Relaxed structures from a DFT study of interstitial O in a stack of amorphous HfO2 between TiN(001) electrodes

They can include metastable forms and reference structures, such as a clean host or a free molecule. Learned potentials proposed many of the starting structures, and made any amorphous part.

A periodic cell (Hf53N65O107Ti65), relaxed in r2SCAN:
290
Lattice="10.79 0 0 0 10.79 0 -0.3902 -0.1193 27.2244" pbc="T T T"
Ti 2.427 0.712 0.037
N 4.501 1.17 0.045
Ti 5.722 5.728 0.021
N 1.172 6.947 0.035
Ti 3.261 7.35 0.044
N 0.345 0.325 0.058
Ti 6.566 1.688 0.061
N 8.65 2.002 0.058
Ti 10.712 2.326 0.086
Ti 8.187 4.079 0.058
Ti 1.635 4.94 0.054
N 7.795 6.164 0.051
Ti 9.875 6.565 0.086
Ti 7.337 8.149 0.055
Ti 0.78 9.047 0.095
Ti 4.881 9.895 0.073
Ti 9.097 10.788 0.106
N 2.431 0.75 2.121
Ti 4.505 1.17 2.135
N 6.577 1.595 2.126
Ti 8.657 2.005 2.147
N 10.735 2.409 2.124
Ti 2.03 2.814 2.091
N 4.088 3.246 2.08
Ti 6.155 3.656 2.079
N 8.234 4.079 2.13
Ti 10.323 4.498 2.087
N 1.605 4.894 2.116
Ti 3.655 5.318 2.1
N 5.739 5.732 2.091
Ti 7.816 6.156 2.139
N 9.894 6.562 2.144
Ti 1.185 6.963 2.141
N 3.26 7.387 2.107
Ti 5.342 7.805 2.123
N 7.402 8.228 2.112
Ti 9.475 8.627 2.081
N 0.771 9.048 2.149
Ti 2.847 9.464 2.053
N 4.914 9.884 2.124
Ti 6.98 10.322 2.067
N 9.071 10.721 2.138
Ti 0.359 0.342 2.159
N 4.515 1.179 4.223
Ti 6.594 1.587 4.232
N 8.667 2.002 4.239
Ti -0.044 2.425 4.22
N 2.03 2.836 4.225
Ti 4.098 3.257 4.202
N 6.17 3.663 4.212
Ti 8.248 4.074 4.231
N 10.327 4.49 4.222
Ti 1.617 4.904 4.232
N 3.684 5.321 4.224
Ti 5.752 5.731 4.222
N 7.836 6.151 4.234
N 1.196 6.984 4.228
Ti 3.265 7.409 4.221
N 5.346 7.815 4.209
Ti 7.431 8.24 4.23
N 9.495 8.644 4.238
Ti 0.781 9.063 4.242
N 2.856 9.477 4.226
Ti 4.929 9.89 4.221
N 7.006 10.305 4.219
N 0.368 0.346 4.26
Ti 2.442 0.75 4.252
Ti 9.913 6.567 4.253
Ti 9.076 10.714 4.255
Ti 4.519 1.202 6.31
Ti 8.684 2.003 6.333
Ti 6.18 3.652 6.329
N 8.26 4.068 6.347
Ti 10.344 4.486 6.34
N 5.772 5.739 6.303
Ti 7.84 6.149 6.348
N 9.927 6.566 6.349
Ti 1.205 6.994 6.314
N 3.283 7.41 6.323
Ti 5.364 7.818 6.295
N 7.442 8.232 6.333
N 4.944 9.901 6.326
Ti 0.374 0.372 6.361
N 2.45 0.779 6.354
N 6.603 1.584 6.356
N -0.032 2.429 6.368
Ti 2.039 2.84 6.354
N 4.111 3.26 6.365
N 1.625 4.919 6.36
Ti 3.71 5.333 6.36
Ti 9.524 8.646 6.375
N 0.792 9.074 6.351
Ti 2.864 9.494 6.394
Ti 7.016 10.296 6.352
N 9.093 10.719 6.368
Ti 5.766 5.758 8.345
Ti 9.079 -0.02 8.444
Ti 2.481 0.818 8.418
N 4.531 1.204 8.422
N 6.188 3.645 8.403
Ti 8.271 3.961 8.41
N 10.347 4.492 8.438
Ti 1.606 4.964 8.439
Ti 10.006 6.52 8.402
N 1.216 7.008 8.427
Ti 3.278 7.451 8.379
N 5.382 7.826 8.352
Ti 7.441 8.258 8.39
Ti 0.775 9.032 8.405
Ti 5.001 9.901 8.391
N 0.37 0.383 8.526
Ti 6.573 1.57 8.469
N 8.696 1.991 8.457
Ti -0.022 2.5 8.495
N 2.062 2.871 8.496
Ti 4.17 3.228 8.507
N 3.712 5.389 8.508
N 7.861 6.123 8.48
N 9.547 8.631 8.532
N 2.881 9.515 8.524
N 7.037 10.27 8.522
O 5.801 5.816 10.417
O 4.947 9.859 10.434
O 6.721 1.291 10.489
O 0.195 2.478 10.491
O 3.969 3.525 10.466
O 7.654 8.191 10.46
O 0.813 9.271 10.481
O 2.345 0.761 10.561
O 8.152 3.999 10.558
O 1.74 5.02 10.627
Hf 7.758 5.989 10.609
O 9.86 6.499 10.559
O 3.284 7.495 10.573
O 9.12 10.616 10.558
Hf 3.867 5.576 10.74
Hf 2.998 9.506 10.677
Hf 0.252 0.553 11.072
Hf 9.72 8.579 11.071
Hf 2.162 2.922 11.213
Hf 6.8 10.04 11.172
Hf 7.808 2.358 11.689
Hf 0.36 5.664 12.144
O 5.883 8.618 12.632
O 8.425 9.153 12.607
O 1.315 1.477 12.701
O 7.615 6.221 12.662
O 10.473 7.562 12.694
O -0.036 10.094 12.714
O 7.264 0.486 12.817
O 9.511 1.774 12.751
O 3.52 2.782 12.845
O 1.319 3.978 12.799
O 2.702 9.169 12.753
O 4.678 0.478 12.922
O 4.268 5.752 12.86
O 6.644 3.421 12.967
O 9.702 4.562 13.031
O 1.606 6.539 13.626
Hf 4.221 7.884 13.566
Hf 2.959 0.942 13.774
Hf 7.422 7.875 13.794
Hf 9.09 0.016 13.897
Hf 4.691 3.978 13.875
Hf 0.997 8.633 13.882
Hf 7.878 4.715 14.01
Hf 0.191 2.916 14.063
Hf 5.944 0.412 14.481
O 5.742 7.225 14.773
O 4.604 9.636 14.777
O 7.566 9.536 15.012
O 7.757 1.286 15.087
O 4.65 1.974 15.055
O 1.951 2.23 15.12
O 10.227 9.314 15.088
O 6.183 4.649 15.224
O 2.88 7.828 15.231
O 1.933 10.272 15.153
O 10.36 1.2 15.25
O 8.997 3.694 15.328
O 8.237 6.378 15.32
O 0.534 4.539 15.429
O 3.48 4.5 15.476
Hf 1.994 5.929 15.575
O 0.28 6.893 16.334
Hf 6.226 6.267 16.516
Hf 3.74 9.387 16.54
Hf 0.366 10.428 16.54
Hf 8.812 2.092 16.598
Hf 3.288 2.597 16.568
Hf 9.754 5.284 16.597
O 5.944 10.615 16.72
O 4.815 7.756 17.142
Hf 7.661 9.61 17.074
O 9.19 0.185 17.254
O 3.416 0.66 17.262
O 7.181 2.345 17.619
O 10.074 3.457 17.647
O 7.689 5.201 17.693
O 2.316 6.327 17.68
O 1.883 9.238 17.695
O 5.06 5.328 17.938
O 7.221 7.756 17.884
O 0.936 1.006 17.995
O 4.777 2.693 18.02
O 2.184 3.597 17.987
O 10.11 8.98 18.022
Hf 0.752 7.521 18.338
O 10.046 6.112 18.507
Hf 5.677 0.879 18.569
O 4.367 9.738 18.61
Hf 6.35 3.84 18.708
O 7.36 10.469 18.886
Hf 3.258 5.116 18.978
Hf 2.539 0.013 19.074
Hf 0.572 2.752 19.095
Hf 5.261 7.967 19.148
Hf 8.288 6.465 19.473
Hf 9.462 10.277 19.55
O 9.596 1.522 19.63
O 6.687 2.122 20.022
O 3.762 6.938 20.044
O 4.338 0.968 20.187
O 7.658 4.478 20.214
O 6.37 6.558 20.173
O 8.547 8.475 20.195
O 0.599 10.117 20.151
O 4.684 4.179 20.279
O 1.13 6.999 20.333
O 1.875 1.601 20.388
O 2.061 4.297 20.467
O 10.305 3.693 20.578
O 5.859 9.197 20.69
Hf 8.444 2.699 20.811
O 2.945 9.598 20.796
O 9.323 6.241 21.241
Hf 3.376 2.821 21.502
Hf 0.395 5.3 21.476
Hf 5.652 5.365 21.734
Hf 2.667 7.606 21.778
Hf 4.636 10.389 21.805
O 8.983 10.641 21.788
Hf 1.427 -0.029 21.87
Hf 7.593 9.07 21.875
O 3.227 0.936 22.55
O 8.332 2.374 22.749
O 4.9 3.519 22.739
O 4.097 6.189 22.71
O 6.585 7.248 22.717
O 1.636 6.191 22.828
O 4.119 8.688 22.871
O 1.578 9.088 22.934
O 2.181 3.517 22.986
O 7.034 4.78 23.023
O 6.357 10.378 22.957
O 0.48 1.234 23.054
O 10.033 4.785 23.122
Hf 8.503 6.181 23.094
O 8.947 8.198 23.105
Hf 9.379 1.033 23.589
Hf 2.944 5.222 24.307
Hf 5.151 7.566 24.332
Hf 5.933 3.606 24.615
Hf 1.704 2.384 24.689
Hf 2.339 9.271 24.926
O 8.559 10.528 24.944
O 5.118 5.568 25.004
O 3.052 7.246 25.017
O 6.136 1.629 25.07
O 10.335 2.32 25.071
O 3.601 3.315 25.117
Hf 9.855 4.34 25.112
O 9.266 6.408 25.062
O 6.943 8.3 25.134
Hf 9.222 8.488 25.108
Hf 6.393 10.456 25.071
O 2.128 0.5 25.151
O 7.867 3.923 25.237
O 1.189 4.575 25.169
O 0.351 8.939 25.233
O 4.546 9.556 25.157
N 1.621 2.649 27.073
N 5.747 3.576 27.056
N 2.451 9.308 27.117
Ti 3.693 3.102 27.205
N 9.922 4.352 27.22
N 3.26 5.196 27.191
N 4.939 7.668 27.185
N 9.06 8.54 27.213
N 6.586 10.227 27.181
